Relaxed point defects in Y3GaN (Pm-3m)

Each is one defect in a periodic cell, named by the atoms that it adds and removes. Nearby atoms may have rearranged, and its site needn't be the most stable one. Unless it was free, the lattice is the bulk crystal's, which may come from another functional.

One N vacancy (Ga10N9Y30), relaxed in PBEsol:
49
Lattice="-4.6929 0 -9.3858 4.6929 -9.3858 0 -9.3858 -9.3858 -4.6929" pbc="T T T"
Y -7.039 -14.035 -11.73
N -11.732 -11.722 -11.732
Y -9.386 -11.732 -11.732
N -7.04 -11.742 -11.733
Y -11.733 -9.429 -11.734
Y -7.037 -9.395 -11.728
Y -9.34 -7.042 -11.725
Ga -9.383 -14.08 -9.386
Ga -4.694 -14.078 -9.387
Y -7.038 -11.732 -9.38
Y -2.346 -11.732 -9.386
Ga -9.387 -9.385 -9.388
Ga -4.693 -9.387 -9.385
Y -7.033 -7.041 -9.378
Y -2.353 -7.037 -9.394
Ga -4.693 -4.691 -9.386
Y -7.047 -16.426 -9.34
N -7.04 -16.426 -7.049
Y -4.693 -16.425 -7.039
Y -7.046 -14.074 -7.038
N -7.039 -11.732 -7.039
Y -4.691 -11.735 -7.042
N -2.345 -11.731 -7.038
Y -7.033 -9.391 -7.04
Y -2.349 -9.389 -7.047
N -7.039 -7.039 -7.03
Y -4.685 -7.036 -7.046
N -2.337 -7.036 -7.04
Y -0.045 -7.037 -7.047
Y -7.035 -4.687 -7.045
Y -2.349 -4.684 -7.044
Y -4.695 -2.347 -7.042
Ga -4.691 -14.08 -4.69
Y -7.041 -11.732 -4.699
Y -2.345 -11.73 -4.697
Ga -4.696 -9.385 -4.693
Ga 0.002 -9.386 -4.693
Y -7.032 -7.039 -4.738
Y -2.346 -7.039 -4.693
Ga -4.695 -4.693 -4.692
Y -2.348 -2.349 -4.689
Y 0.002 -11.732 -2.343
Y 2.342 -9.391 -2.341
N -2.356 -7.042 -2.346
Y -0.008 -7.043 -2.34
Y -2.344 -4.689 -2.339
N -2.347 -2.348 -2.348
Y -0.002 -2.343 -2.344
Ga 0.001 -0.001 0.001
